Relaxed crystal structures

Sc5Bi4Te (I4/m), relaxed in r2SCAN+rVV10:
{"group": "I4/m", "cell": {"a": 9.421, "c": 5.958}, "sites": [["Sc", "2a", 0, 0, 0], ["Sc", "8h", 0.1986, 0.3992, 0], ["Bi", "8h", 0.1, 0.7006, 0], ["Te", "2b", 0, 0, 0.5]]}

BiSc6Te5 (C2/m), relaxed in r2SCAN+rVV10:
{"group": "C2/m", "cell": {"a": 7.199, "b": 12.472, "c": 7.206, "beta": 109.47}, "sites": [["Bi", "2a", 0, 0, 0], ["Sc", "4i", 0.2494, 0, 0.7465], ["Sc", "8j", 0.2486, 0.3336, 0.7471], ["Te", "2d", 0, 0.5, 0.5], ["Te", "4g", 0, 0.3331, 0], ["Te", "4h", 0, 0.1667, 0.5]]}

ScTe (P63/mmc), relaxed in r2SCAN+rVV10:
{"group": "P6_3/mmc", "cell": {"a": 4.112, "c": 13.696}, "sites": [["Sc", "4f", "1/3", "2/3", 0.6191], ["Te", "2a", 0, 0, 0], ["Te", "2c", "1/3", "2/3", 0.25]]}

Sc8Te (I4/mmm), relaxed in r2SCAN+rVV10:
{"group": "I4/mmm", "cell": {"a": 9.971, "c": 4.307}, "sites": [["Sc", "8h", 0.3357, 0.3357, 0], ["Sc", "8i", 0.3372, 0, 0], ["Te", "2a", 0, 0, 0]]}

Sc (Fm-3m), relaxed in r2SCAN+rVV10:
{"group": "Fm-3m", "cell": {"a": 4.659}, "sites": [["Sc", "4a", 0, 0, 0]]}

Sc8Te (I4/mmm), relaxed in PBEsol:
{"group": "I4/mmm", "cell": {"a": 9.739, "c": 4.338}, "sites": [["Sc", "8h", 0.3356, 0.3356, 0], ["Sc", "8i", 0.3353, 0, 0], ["Te", "2a", 0, 0, 0]]}

Sc9Te2 (Cmc21), relaxed in r2SCAN+rVV10:
{"group": "Cmc2_1", "cell": {"a": 7.741, "b": 15.547, "c": 17.345}, "sites": [["Sc", "4a", 0, 0.0145, 0], ["Sc", "4a", 0, 0.0679, 0.2078], ["Sc", "4a", 0, 0.1368, 0.7681], ["Sc", "4a", 0, 0.1825, 0.3691], ["Sc", "4a", 0, 0.2254, 0.5901], ["Sc", "4a", 0, 0.2648, 0.0777], ["Sc", "4a", 0, 0.3256, 0.8625], ["Sc", "4a", 0, 0.3871, 0.3064], ["Sc", "4a", 0, 0.4233, 0.715], ["Sc", "4a", 0, 0.4756, 0.4864], ["Sc", "8b", 0.2178, 0.0116, 0.3446], ["Sc", "8b", 0.2182, 0.2384, 0.232], ["Sc", "8b", 0.2196, 0.1748, 0.925], ["Sc", "8b", 0.2194, 0.4261, 0.1511], ["Te", "8b", 0.2468, 0.3802, 0.5899], ["Te", "8b", 0.2485, 0.3693, 0.9867]]}

Sc10Bi3Te3 (P-62m), relaxed in r2SCAN+rVV10:
{"group": "P-62m", "cell": {"a": 8.554, "c": 5.872}, "sites": [["Sc", "3f", 0.2497, 0, 0], ["Sc", "3g", 0.7481, 0, 0.5], ["Sc", "4h", "1/3", "2/3", 0.2561], ["Bi", "3f", 0.614, 0, 0], ["Te", "3g", 0.3812, 0, 0.5]]}

Sc4Bi3 (I-43d), relaxed in r2SCAN+rVV10:
{"group": "I-43d", "cell": {"a": 8.871}, "sites": [["Sc", "16c", 0.0794, 0.0794, 0.0794], ["Bi", "12a", 0.375, 0, 0.25]]}

Sc5Te6 (C2/m), relaxed in r2SCAN+rVV10:
{"group": "C2/m", "cell": {"a": 7.142, "b": 12.321, "c": 7.128, "beta": 109.56}, "sites": [["Sc", "2a", 0, 0, 0], ["Sc", "4g", 0, 0.3311, 0], ["Sc", "4h", 0, 0.1646, 0.5], ["Te", "4i", 0.256, 0, 0.7467], ["Te", "8j", 0.2445, 0.3366, 0.7452]]}

Sc4Bi3Te (Cmmm), relaxed in r2SCAN+rVV10:
{"group": "Cmmm", "cell": {"a": 8.417, "b": 11.905, "c": 4.209}, "sites": [["Sc", "4g", 0.2523, 0, 0], ["Sc", "4j", 0, 0.2509, 0.5], ["Bi", "2c", 0.5, 0, 0.5], ["Bi", "4e", 0.25, 0.25, 0], ["Te", "2d", 0, 0, 0.5]]}

ScBi (Fm-3m), relaxed in r2SCAN+rVV10:
{"group": "Fm-3m", "cell": {"a": 5.983}, "sites": [["Sc", "4a", 0, 0, 0], ["Bi", "4b", 0.5, 0.5, 0.5]]}
